Relaxed structures: P63/mmc NiSb(10-11) on F-43m ZnSe(100)

4 cells of NiSb(10-11) on 6 of ZnSe(100), with [1-210] along [01-1]; the film is strained by +2.0% and −2.3% in the plane and +0.3% along its normal. The learned potential PET-MAD placed the film on the substrate, for up to three pairs of terminations. DFT then relaxed up to 6 Å on each side of the interface, with the rest of the substrate held and the rest of the film rigid, and the same atoms of each slab alone.

The interface (40 Ni, 40 Sb, 42 Se and 42 Zn atoms), relaxed in r2SCAN+rVV10:
164
Lattice="0 7.9828 0 -11.9743 -3.9914 0 0 0 46.08" pbc="T T F"
Zn -9.984 -1.989 7.004
Zn -5.993 2.002 7.004
Zn -2.001 5.994 7.004
Se -7.745 -1.995 7.123
Se -11.737 1.996 7.123
Se -8.229 1.996 7.127
Se -3.754 1.996 7.123
Se -0.247 1.997 7.127
Se -4.238 5.988 7.127
Zn -7.986 -0.001 8.59
Zn -3.996 0.002 8.59
Zn -0.004 -0.001 8.59
Zn -7.988 3.993 8.59
Zn -3.995 3.991 8.59
Zn -0.005 3.993 8.59
Se -9.983 -0.011 10.018
Se -5.991 0.011 10.019
Se -2.001 -0.011 10.018
Se -9.983 4.002 10.019
Se -5.992 3.98 10.018
Se -2 4.002 10.019
Zn -9.979 -1.996 11.431
Zn -5.987 -1.996 11.431
Zn -9.979 1.996 11.431
Zn -5.987 1.996 11.431
Zn -1.996 1.996 11.431
Zn -1.996 5.987 11.431
Se -7.983 -1.996 12.842
Se -7.983 1.996 12.842
Se -3.991 1.996 12.842
Se 0 1.996 12.842
Se -3.991 5.987 12.842
Se 0 5.987 12.842
Zn -7.983 0 14.253
Zn -3.991 0 14.253
Zn 0 0 14.253
Zn -7.983 3.991 14.253
Zn -3.991 3.991 14.253
Zn 0 3.991 14.253
Se -9.979 0 15.664
Se -5.987 0 15.664
Se -1.996 0 15.664
Se -9.979 3.991 15.664
Se -5.987 3.991 15.664
Se -1.996 3.991 15.664
Zn -9.979 -1.996 17.075
Zn -5.987 -1.996 17.075
Zn -9.979 1.996 17.075
Zn -5.987 1.996 17.075
Zn -1.996 1.996 17.075
Zn -1.996 5.987 17.075
Se -7.983 -1.996 18.486
Se -7.983 1.996 18.486
Se -3.991 1.996 18.486
Se 0 1.996 18.486
Se -3.991 5.987 18.486
Se 0 5.987 18.486
Zn -7.951 0.002 19.913
Zn -4.015 -0.004 19.888
Zn -11.962 3.99 19.893
Zn -8.002 3.994 19.909
Zn -4.011 3.993 19.896
Zn 0.001 3.991 19.858
Se -9.991 -0.095 21.247
Se -1.989 4.06 21.24
Se -2.015 0.036 21.254
Se -9.987 3.889 21.315
Se -5.96 0.035 21.39
Se -5.998 4.082 21.353
Zn -1.918 2.059 22.607
Zn -10.089 -2.058 22.687
Zn -10.141 1.839 22.698
Zn -1.925 6.043 22.673
Zn -6.014 2.104 22.756
Zn -5.949 -1.946 22.885
Se -8.048 1.485 24.047
Se -0.054 1.739 24.087
Se -3.87 2.591 24.104
Se -8.088 -2.065 24.15
Se -0.052 6.027 24.185
Se -3.834 6.053 24.243
Zn -3.939 0.386 24.713
Zn -8.377 3.651 24.885
Zn -0.494 3.84 25.14
Ni -2.788 3.302 26.236
Ni -8.624 1.578 26.332
Ni -8.665 -2.515 26.395
Ni -2.844 -0.826 26.386
Sb -11.011 -2.664 27.251
Sb -10.941 1.372 27.298
Sb -5.079 -0.506 27.406
Sb -5.047 3.468 27.367
Sb -2.242 1.283 27.626
Ni -0.611 3.321 27.587
Sb -8.24 -0.48 27.725
Ni -0.632 7.294 27.684
Ni -6.601 1.49 27.763
Sb -8.223 3.493 27.82
Sb -2.196 5.25 27.767
Ni -6.601 5.474 27.759
Ni -10.512 -0.614 28.977
Ni -4.48 1.454 29.001
Ni -10.514 3.382 29.014
Ni -4.48 5.433 28.986
Sb -0.775 3.395 30.186
Sb -0.789 7.395 30.212
Sb -6.746 1.411 30.253
Ni -2.405 1.4 30.346
Sb -6.747 5.407 30.251
Ni -8.406 -0.578 30.368
Ni -8.419 3.403 30.414
Ni -2.416 5.387 30.396
Sb -10.059 -2.584 30.564
Sb -4.048 -0.569 30.586
Sb -10.058 1.39 30.575
Sb -4.051 3.417 30.585
Ni -6.313 -0.583 31.807
Ni -0.326 1.413 31.807
Ni -6.313 3.409 31.807
Ni -0.326 5.404 31.807
Sb -8.584 -0.583 32.999
Sb -2.597 1.413 32.999
Sb -8.584 3.409 32.999
Sb -2.597 5.405 32.999
Ni -10.224 -2.578 33.222
Ni -4.237 -0.583 33.222
Ni -10.224 1.413 33.222
Ni -4.237 3.409 33.222
Sb -11.864 -0.582 33.446
Sb -5.877 1.414 33.446
Sb -11.864 3.409 33.446
Sb -5.877 5.405 33.446
Ni -8.156 -2.578 34.612
Ni -2.168 -0.582 34.612
Ni -8.156 1.414 34.612
Ni -2.168 3.409 34.612
Sb -10.412 -2.578 35.866
Sb -4.425 -0.582 35.866
Sb -10.412 1.413 35.866
Sb -4.425 3.409 35.866
Ni -6.091 1.415 36.046
Ni -0.103 3.411 36.046
Ni -6.091 5.406 36.046
Ni -0.103 7.402 36.046
Sb -7.713 -0.581 36.219
Sb -1.726 1.415 36.219
Sb -7.713 3.41 36.219
Sb -1.726 5.406 36.219
Ni -10.009 -0.583 37.454
Ni -4.022 1.412 37.454
Ni -10.009 3.408 37.454
Ni -4.022 5.404 37.454
Ni -7.848 -0.583 38.668
Sb -6.314 1.412 38.687
Ni -1.861 1.413 38.668
Ni -7.848 3.408 38.668
Sb -0.326 3.408 38.687
Sb -6.314 5.403 38.687
Ni -1.861 5.404 38.668
Sb -0.326 7.399 38.687
Sb -9.446 -2.576 39.116
Sb -3.459 -0.581 39.116
Sb -9.446 1.415 39.116
Sb -3.459 3.411 39.116

The strained slab of P63/mmc NiSb(10-11) alone (40 Ni and 40 Sb atoms), relaxed in r2SCAN+rVV10:
80
Lattice="0 7.9828 0 -11.9743 -3.9914 0 0 0 25.92" pbc="T T F"
Ni -8.783 -2.592 6.645
Ni -2.795 -0.597 6.644
Ni -8.783 1.4 6.644
Ni -2.795 3.396 6.644
Sb -11.081 -2.586 7.415
Sb -5.094 -0.59 7.415
Sb -11.081 1.406 7.416
Sb -5.094 3.401 7.415
Sb -8.235 -0.595 7.894
Ni -6.628 1.405 7.879
Sb -2.248 1.401 7.894
Sb -8.235 3.396 7.895
Ni -0.641 3.4 7.88
Ni -6.628 5.396 7.88
Sb -2.248 5.392 7.896
Ni -0.641 7.392 7.88
Ni -10.517 -0.589 9.15
Ni -4.529 1.405 9.15
Ni -10.517 3.402 9.15
Ni -4.529 5.397 9.15
Sb -6.779 1.406 10.387
Sb -0.792 3.401 10.387
Sb -6.779 5.397 10.387
Sb -0.792 7.393 10.388
Ni -8.428 -0.589 10.523
Ni -2.441 1.406 10.523
Ni -8.428 3.402 10.523
Ni -2.441 5.398 10.523
Sb -10.081 -2.584 10.725
Sb -4.094 -0.589 10.725
Sb -10.081 1.407 10.725
Sb -4.094 3.402 10.725
Ni -6.356 -0.589 11.956
Ni -0.368 1.407 11.956
Ni -6.356 3.402 11.956
Ni -0.368 5.398 11.956
Sb -8.626 -0.589 13.149
Sb -2.639 1.407 13.149
Sb -8.626 3.403 13.149
Sb -2.639 5.399 13.149
Ni -10.267 -2.585 13.372
Ni -4.28 -0.589 13.372
Ni -10.267 1.407 13.372
Ni -4.28 3.403 13.372
Sb -11.907 -0.588 13.596
Sb -5.92 1.407 13.596
Sb -11.907 3.403 13.596
Sb -5.92 5.399 13.596
Ni -8.198 -2.584 14.761
Ni -2.211 -0.588 14.761
Ni -8.198 1.407 14.761
Ni -2.211 3.403 14.761
Sb -10.455 -2.584 16.015
Sb -4.468 -0.588 16.015
Sb -10.455 1.407 16.015
Sb -4.468 3.403 16.015
Ni -6.133 1.409 16.195
Ni -0.146 3.404 16.195
Ni -6.133 5.4 16.195
Ni -0.146 7.396 16.195
Sb -7.756 -0.587 16.369
Sb -1.769 1.409 16.369
Sb -7.756 3.404 16.369
Sb -1.769 5.4 16.369
Ni -10.052 -0.59 17.604
Ni -4.065 1.406 17.604
Ni -10.052 3.402 17.604
Ni -4.065 5.397 17.604
Ni -7.891 -0.589 18.818
Sb -6.356 1.406 18.836
Ni -1.903 1.406 18.818
Ni -7.891 3.402 18.818
Sb -0.369 3.401 18.836
Sb -6.356 5.397 18.836
Ni -1.903 5.398 18.818
Sb -0.369 7.393 18.836
Sb -9.489 -2.583 19.266
Sb -3.502 -0.587 19.266
Sb -9.489 1.409 19.266
Sb -3.502 3.405 19.266

The interface (40 Ni, 40 Sb, 42 Se and 42 Zn atoms), relaxed in r2SCAN+rVV10:
164
Lattice="0 7.9828 0 -11.9743 -3.9914 0 0 0 48" pbc="T T F"
Se -7.993 1.993 7.141
Se -0.01 1.993 7.141
Se -4.001 5.985 7.141
Zn -3.992 -0.492 8.863
Zn -7.986 0.492 8.866
Zn -0.003 0.492 8.866
Zn -7.983 3.499 8.863
Zn -0.001 3.499 8.863
Zn -3.995 4.484 8.866
Se -9.984 0.002 10.187
Se -5.989 0.002 10.184
Se -2.001 0.002 10.187
Se -9.98 3.993 10.184
Se -5.992 3.994 10.187
Se -1.997 3.993 10.184
Zn -9.957 -1.994 11.614
Zn -6.007 -1.992 11.615
Zn -9.999 1.999 11.615
Zn -5.965 1.998 11.614
Zn -2.016 1.999 11.615
Zn -1.974 5.989 11.614
Se -7.983 -1.996 13.02
Se -7.983 1.996 13.02
Se -3.991 1.996 13.02
Se 0 1.996 13.02
Se -3.991 5.987 13.02
Se 0 5.987 13.02
Zn -7.983 0 14.431
Zn -3.991 0 14.431
Zn 0 0 14.431
Zn -7.983 3.991 14.431
Zn -3.991 3.991 14.431
Zn 0 3.991 14.431
Se -9.979 0 15.843
Se -5.987 0 15.843
Se -1.996 0 15.843
Se -9.979 3.991 15.843
Se -5.987 3.991 15.843
Se -1.996 3.991 15.843
Zn -9.979 -1.996 17.254
Zn -5.987 -1.996 17.254
Zn -9.979 1.996 17.254
Zn -5.987 1.996 17.254
Zn -1.996 1.996 17.254
Zn -1.996 5.987 17.254
Se -7.983 -1.996 18.665
Se -7.983 1.996 18.665
Se -3.991 1.996 18.665
Se 0 1.996 18.665
Se -3.991 5.987 18.665
Se 0 5.987 18.665
Zn -7.983 0 20.076
Zn -3.991 0 20.076
Zn 0 0 20.076
Zn -7.983 3.991 20.076
Zn -3.991 3.991 20.076
Zn 0 3.991 20.076
Se -5.993 -0.009 21.445
Se -9.981 0.001 21.507
Se -1.995 0.009 21.458
Se -9.974 3.996 21.473
Se -5.976 4.011 21.509
Se -1.999 3.957 21.518
Zn -9.972 -2.014 22.897
Zn -5.934 -1.951 22.906
Zn -10.051 2.01 22.907
Zn -5.936 1.966 22.851
Zn -2 6.006 22.871
Zn -2.054 1.937 22.95
Se -7.965 -1.925 24.305
Se -4.044 1.722 24.349
Se -7.953 2.06 24.252
Se -0.043 6.25 24.294
Se -11.939 -2.098 24.382
Se -3.971 6.195 24.363
Zn -3.817 3.951 24.974
Zn -0.355 4.109 25.09
Zn -7.997 0.122 25.681
Zn -7.998 4.084 25.677
Zn -3.056 -0.24 26.598
Se -10.125 3.424 26.688
Se -2.152 3.812 26.691
Zn -11.946 -2.761 26.856
Se -5.944 -0.228 27.059
Ni -2.112 1.733 27.945
Ni -8.063 -0.228 28.061
Ni -8.26 3.764 28.124
Ni -2.166 5.712 28.057
Sb -10.42 -0.24 28.834
Sb -4.419 1.814 29.016
Sb -4.438 5.707 29.066
Ni -0.022 1.751 29.329
Sb -10.486 3.716 29.315
Sb -1.709 -0.262 29.424
Ni -5.987 -0.226 29.439
Ni -6.055 3.748 29.353
Sb -7.671 -2.239 29.5
Sb -7.678 1.765 29.51
Ni -0.057 5.692 29.466
Sb -1.622 3.714 29.649
Ni -9.935 -2.184 30.724
Ni -3.936 -0.226 30.724
Ni -3.934 3.763 30.743
Ni -9.931 1.69 30.761
Sb -6.227 -0.241 31.947
Sb -0.238 1.769 31.945
Sb -6.209 3.751 31.917
Sb -0.244 5.734 31.99
Ni -1.87 -0.243 32.127
Ni -7.862 -2.249 32.158
Ni -7.859 1.763 32.16
Ni -1.909 3.749 32.231
Sb -9.497 -0.247 32.337
Sb -3.519 1.752 32.328
Sb -3.519 5.764 32.331
Sb -9.482 3.753 32.38
Ni -11.757 -0.24 33.563
Ni -5.769 1.755 33.563
Ni -11.757 3.751 33.563
Ni -5.769 5.747 33.563
Sb -8.04 -2.236 34.755
Sb -2.053 -0.24 34.755
Sb -8.04 1.756 34.755
Sb -2.053 3.751 34.755
Ni -9.681 -0.24 34.978
Ni -3.694 1.756 34.978
Ni -9.681 3.751 34.978
Ni -3.694 5.747 34.978
Sb -11.321 -2.235 35.202
Sb -5.333 -0.24 35.202
Sb -11.321 1.756 35.202
Sb -5.333 3.752 35.202
Ni -7.612 -0.24 36.368
Ni -1.625 1.756 36.368
Ni -7.612 3.752 36.368
Ni -1.625 5.747 36.368
Sb -9.869 -0.24 37.622
Sb -3.881 1.756 37.622
Sb -9.869 3.752 37.622
Sb -3.881 5.747 37.622
Ni -11.534 -2.234 37.802
Ni -5.547 -0.238 37.802
Ni -11.534 1.757 37.802
Ni -5.547 3.753 37.802
Sb -7.17 -2.234 37.975
Sb -1.183 -0.238 37.975
Sb -7.17 1.757 37.975
Sb -1.183 3.753 37.975
Ni -9.466 -2.237 39.21
Ni -3.479 -0.241 39.21
Ni -9.466 1.755 39.21
Ni -3.479 3.75 39.21
Sb -11.757 -2.237 40.443
Ni -7.305 -2.236 40.424
Sb -5.77 -0.241 40.443
Ni -1.317 -0.24 40.424
Sb -11.757 1.754 40.443
Ni -7.305 1.755 40.424
Sb -5.77 3.75 40.443
Ni -1.317 3.751 40.424
Sb -8.903 -0.238 40.872
Sb -2.916 1.758 40.872
Sb -8.903 3.753 40.872
Sb -2.916 5.749 40.872

The interface (40 Ni, 40 Sb, 42 Se and 42 Zn atoms), relaxed in r2SCAN+rVV10:
164
Lattice="0 7.9828 0 -11.9743 -3.9914 0 0 0 46.08" pbc="T T F"
Zn -9.984 -1.989 6.829
Zn -5.993 2.002 6.829
Zn -2.001 5.994 6.829
Se -7.745 -1.995 6.948
Se -11.737 1.996 6.948
Se -3.754 1.996 6.948
Se -8.229 1.996 6.952
Se -0.247 1.997 6.952
Se -4.238 5.988 6.952
Zn -7.986 -0.001 8.414
Zn -3.996 0.002 8.415
Zn -0.004 -0.001 8.414
Zn -7.988 3.993 8.415
Zn -3.995 3.991 8.414
Zn -0.005 3.993 8.415
Se -9.983 -0.011 9.843
Se -5.991 0.011 9.844
Se -2.001 -0.011 9.843
Se -9.983 4.002 9.844
Se -5.992 3.98 9.843
Se -2 4.002 9.844
Zn -9.979 -1.996 11.255
Zn -5.987 -1.996 11.255
Zn -9.979 1.996 11.255
Zn -5.987 1.996 11.255
Zn -1.996 1.996 11.255
Zn -1.996 5.987 11.255
Se -7.983 -1.996 12.666
Se -7.983 1.996 12.666
Se -3.991 1.996 12.666
Se 0 1.996 12.666
Se -3.991 5.987 12.666
Se 0 5.987 12.666
Zn -7.983 0 14.078
Zn -3.991 0 14.078
Zn 0 0 14.078
Zn -7.983 3.991 14.078
Zn -3.991 3.991 14.078
Zn 0 3.991 14.078
Se -9.979 0 15.489
Se -5.987 0 15.489
Se -1.996 0 15.489
Se -9.979 3.991 15.489
Se -5.987 3.991 15.489
Se -1.996 3.991 15.489
Zn -9.979 -1.996 16.9
Zn -5.987 -1.996 16.9
Zn -9.979 1.996 16.9
Zn -5.987 1.996 16.9
Zn -1.996 1.996 16.9
Zn -1.996 5.987 16.9
Se -7.983 -1.996 18.311
Se -7.983 1.996 18.311
Se -3.991 1.996 18.311
Se 0 1.996 18.311
Se -3.991 5.987 18.311
Se 0 5.987 18.311
Zn -7.935 0 19.727
Zn -3.98 0 19.729
Zn -0.043 0 19.73
Zn -7.986 3.991 19.714
Zn -3.98 3.992 19.71
Zn -0.037 3.992 19.697
Se -9.993 -0.001 21.044
Se -9.992 3.987 21.092
Se -5.976 3.992 21.113
Se -2.005 3.99 21.131
Se -5.951 0 21.177
Se -2.02 -0.003 21.177
Zn -10.083 -1.962 22.453
Zn -10.082 1.956 22.458
Zn -5.947 2.038 22.564
Zn -1.984 2.025 22.585
Zn -5.951 5.945 22.566
Zn -1.985 5.952 22.587
Se -8.031 -1.867 23.83
Se -8.028 1.879 23.833
Se -11.963 -2.135 23.953
Se -11.964 2.121 23.957
Se -3.983 2.229 24.062
Se -3.985 5.75 24.061
Zn -3.932 -0.002 24.71
Zn -8.796 3.996 24.706
Zn -11.72 -0.009 25.061
Sb -2.064 -0.002 26.707
Sb -2.161 3.989 26.685
Sb -8.228 -1.953 26.763
Sb -8.239 1.928 26.759
Ni -3.834 2.004 26.876
Ni -3.835 5.977 26.872
Ni -9.724 3.984 27.037
Ni -9.908 -0.009 27.081
Sb -5.408 3.99 27.133
Sb -11.336 -2.08 27.168
Sb -5.423 0 27.167
Sb -11.337 2.068 27.166
Ni -1.67 1.982 28.279
Ni -1.672 5.993 28.28
Ni -7.703 -0.011 28.394
Ni -7.652 3.978 28.388
Sb -3.966 1.978 29.444
Sb -3.967 5.974 29.443
Sb -9.966 -0.02 29.593
Sb -9.942 3.974 29.572
Ni -5.584 -0.013 29.744
Ni -5.569 3.977 29.738
Ni -11.586 -2.012 29.79
Ni -11.583 1.974 29.786
Sb -1.258 -0.011 29.922
Sb -1.271 3.981 29.884
Sb -7.245 -2.012 29.977
Sb -7.245 1.987 29.977
Ni -3.503 -0.014 31.145
Ni -3.498 3.978 31.142
Ni -9.51 -2.013 31.206
Ni -9.508 1.983 31.205
Sb -11.784 -2.01 32.348
Sb -5.797 -0.014 32.348
Sb -11.784 1.982 32.348
Sb -5.797 3.977 32.348
Ni -7.438 -2.01 32.571
Ni -1.451 -0.014 32.571
Ni -7.438 1.981 32.571
Ni -1.451 3.977 32.571
Sb -9.078 -0.014 32.796
Sb -3.091 1.982 32.796
Sb -9.078 3.978 32.796
Sb -3.091 5.973 32.796
Ni -11.348 -0.015 33.988
Ni -5.361 1.981 33.988
Ni -11.348 3.977 33.988
Ni -5.361 5.973 33.988
Sb -7.626 -2.01 35.196
Sb -1.639 -0.014 35.196
Sb -7.626 1.982 35.196
Sb -1.639 3.978 35.196
Ni -9.272 -0.013 35.399
Ni -3.285 1.983 35.399
Ni -9.272 3.979 35.399
Ni -3.285 5.974 35.399
Sb -10.921 -2.009 35.565
Sb -4.934 -0.013 35.565
Sb -10.921 1.983 35.565
Sb -4.934 3.979 35.565
Ni -7.202 -0.015 36.788
Ni -1.215 1.98 36.788
Ni -7.202 3.976 36.788
Ni -1.215 5.972 36.788
Sb -9.49 -0.013 38.016
Sb -3.503 1.982 38.016
Sb -9.49 3.978 38.016
Sb -3.503 5.974 38.016
Ni -11.104 -2.009 38.083
Ni -5.117 -0.014 38.083
Ni -11.104 1.982 38.083
Ni -5.117 3.978 38.083
Sb -6.65 -2.009 38.517
Sb -0.663 -0.013 38.517
Sb -6.65 1.982 38.517
Sb -0.663 3.978 38.517
Ni -8.934 -2.009 39.29
Ni -2.947 -0.013 39.29
Ni -8.934 1.982 39.29
Ni -2.947 3.978 39.29

The strained slab of P63/mmc NiSb(10-11) alone (40 Ni and 40 Sb atoms), relaxed in r2SCAN+rVV10:
80
Lattice="0 7.9828 0 -11.9743 -3.9914 0 0 0 25.92" pbc="T T F"
Sb -8.321 -2.006 6.645
Sb -2.334 -0.01 6.645
Sb -8.321 1.986 6.645
Sb -2.334 3.982 6.645
Sb -11.417 -1.994 7.073
Ni -9.892 0 7.102
Sb -5.43 0.002 7.072
Sb -11.417 1.997 7.072
Ni -3.905 1.996 7.101
Ni -9.892 3.992 7.101
Sb -5.43 3.993 7.072
Ni -3.905 5.987 7.101
Ni -7.702 -0.016 8.275
Ni -1.714 1.98 8.275
Ni -7.702 3.975 8.275
Ni -1.714 5.971 8.275
Sb -9.969 -0.017 9.566
Sb -3.981 1.979 9.566
Sb -9.969 3.975 9.566
Sb -3.981 5.971 9.566
Ni -11.609 -2.013 9.718
Ni -5.622 -0.017 9.718
Ni -11.609 1.978 9.718
Ni -5.622 3.974 9.718
Sb -7.285 -2.01 9.877
Sb -1.298 -0.015 9.876
Sb -7.285 1.981 9.877
Sb -1.298 3.977 9.876
Ni -9.525 -2.007 11.167
Ni -3.538 -0.012 11.167
Ni -9.526 1.984 11.167
Ni -3.538 3.98 11.167
Sb -11.815 -2.008 12.324
Sb -5.828 -0.013 12.324
Sb -11.815 1.983 12.324
Sb -5.828 3.979 12.324
Ni -7.469 -2.009 12.548
Ni -1.482 -0.013 12.548
Ni -7.469 1.983 12.548
Ni -1.482 3.979 12.548
Sb -9.108 -0.012 12.772
Sb -3.121 1.983 12.772
Sb -9.108 3.979 12.772
Sb -3.121 5.975 12.772
Ni -11.379 -0.013 13.964
Ni -5.391 1.983 13.964
Ni -11.379 3.978 13.964
Ni -5.391 5.974 13.964
Sb -7.657 -2.008 15.173
Sb -1.67 -0.012 15.173
Sb -7.657 1.983 15.173
Sb -1.67 3.979 15.173
Ni -9.303 -0.011 15.376
Ni -3.316 1.984 15.376
Ni -9.303 3.98 15.376
Ni -3.316 5.976 15.376
Sb -10.952 -2.007 15.541
Sb -4.965 -0.011 15.541
Sb -10.952 1.984 15.541
Sb -4.965 3.98 15.541
Ni -7.233 -0.014 16.764
Ni -1.245 1.982 16.764
Ni -7.233 3.978 16.764
Ni -1.245 5.973 16.764
Sb -9.52 -0.012 17.992
Sb -3.533 1.984 17.992
Sb -9.52 3.98 17.992
Sb -3.533 5.975 17.992
Ni -11.135 -2.008 18.059
Ni -5.148 -0.012 18.059
Ni -11.135 1.983 18.059
Ni -5.148 3.979 18.059
Sb -6.681 -2.007 18.494
Sb -0.693 -0.012 18.494
Sb -6.681 1.984 18.494
Sb -0.693 3.98 18.494
Ni -8.965 -2.007 19.266
Ni -2.978 -0.012 19.266
Ni -8.965 1.984 19.266
Ni -2.978 3.98 19.266
